Relaxed surfaces of CHS3 (P21)

Miller indices refer to the conventional cell with roughly a = 4.4 Å, b = 5.1 Å, c = 33.4 Å, beta = 90.1°. A slab's termination, or an adsorbate's site, needn't be the most stable one. Unless it was free, the lattice is the bulk crystal's, which may come from another functional.

A (001) slab (8 C, 8 H and 24 S atoms), relaxed in r2SCAN+rVV10:
40
Lattice="4.3631 0 0 0 5.0179 0 0 0 45.0287" pbc="T T F"
S 1.048 1.309 6.677
S 3.954 4.888 6.816
S 2.501 0.711 8.022
S 0.42 3.039 10.032
S 3.329 2.305 11.307
S 1.881 3.778 11.291
S 1.151 1.272 13.917
S 4.066 4.817 13.928
S 2.606 0.538 15.191
S 0.345 2.918 17.175
S 1.798 3.724 18.407
S 3.257 2.28 18.503
H 0.096 1.069 21.177
H 2.269 2.322 21.183
H 0.094 3.576 21.177
H 2.272 4.833 21.179
C 0.093 1.068 22.283
C 2.273 2.322 22.287
C 0.092 3.577 22.282
C 2.274 4.832 22.285
C 1.546 1.068 22.747
C 3.727 2.323 22.743
C 1.545 3.577 22.746
C 3.728 4.831 22.742
H 3.729 2.324 23.849
H 3.731 4.831 23.846
H 1.543 1.067 23.851
H 1.542 3.578 23.851
S 2.744 4.789 26.526
S 4.203 1.215 26.621
S 1.292 0.409 27.854
S 3.395 3.047 29.838
S 1.935 2.308 31.1
S 0.487 3.781 31.112
S 4.12 1.269 33.738
S 2.672 4.814 33.721
S 1.218 0.53 34.997
S 3.5 3.22 37.006
S 2.047 2.379 38.213
S 0.589 3.818 38.352

A (001) slab (16 C, 16 H and 48 S atoms), relaxed in r2SCAN+rVV10 with the first 48 atoms held:
80
Lattice="4.3631 0 0 0 5.0179 0 0 0 79.059" pbc="T T F"
C 2.273 0.017 22.283
C 0.093 1.271 22.285
C 2.273 2.524 22.29
C 0.092 3.779 22.281
C 3.728 0.015 22.739
C 1.546 1.27 22.748
C 3.728 2.526 22.746
C 1.544 3.78 22.744
H 3.729 0.014 23.844
H 1.545 1.266 23.854
H 3.731 2.528 23.854
H 1.54 3.784 23.85
S 2.801 4.68 26.515
S 4.259 1.102 26.629
S 1.349 0.281 27.848
S 3.443 2.939 29.826
S 1.982 2.196 31.082
S 0.534 3.667 31.101
S 4.156 1.153 33.703
S 2.708 4.7 33.701
S 1.251 0.416 34.968
S 3.415 2.946 36.958
S 1.957 2.204 38.219
S 0.509 3.675 38.229
S 4.129 1.166 40.83
S 2.681 4.713 40.84
S 1.223 0.437 42.101
S 3.388 2.925 44.091
S 1.93 2.191 45.358
S 0.482 3.662 45.356
S 4.104 1.158 47.958
S 2.656 4.705 47.977
S 1.195 0.43 49.233
S 3.29 2.79 51.211
S 0.379 3.611 52.43
S 1.837 2.171 52.544
H 0.907 0.019 55.206
H 3.098 1.275 55.209
H 0.909 2.523 55.215
H 3.093 3.775 55.205
C 0.91 0.017 56.313
C 3.094 1.271 56.315
C 0.91 2.524 56.32
C 3.092 3.779 56.311
C 2.365 0.015 56.769
C 0.183 1.27 56.778
C 2.365 2.526 56.776
C 0.182 3.78 56.774
S 1.017 1.418 6.682
S 3.922 4.997 6.823
S 2.47 0.824 8.028
S 0.404 3.186 10.04
S 3.313 2.439 11.307
S 1.865 3.913 11.305
S 1.133 1.407 13.923
S 4.048 4.953 13.927
S 2.588 0.666 15.193
S 0.312 3.051 17.175
S 1.764 3.864 18.404
S 3.222 2.421 18.505
H 2.27 0.019 21.177
H 0.097 1.274 21.179
H 2.272 2.522 21.185
H 0.092 3.774 21.176
H 2.367 0.013 57.874
H 0.183 1.265 57.883
H 2.368 2.528 57.882
H 0.178 3.783 57.88
S 1.416 4.93 60.554
S 2.874 1.355 60.655
S 4.326 0.542 61.884
S 2.05 3.175 63.866
S 0.59 2.444 65.132
S 3.505 3.916 65.136
S 2.773 1.404 67.754
S 1.325 4.948 67.752
S 4.234 0.677 69.019
S 2.169 3.333 71.031
S 0.716 2.488 72.236
S 3.622 3.927 72.377
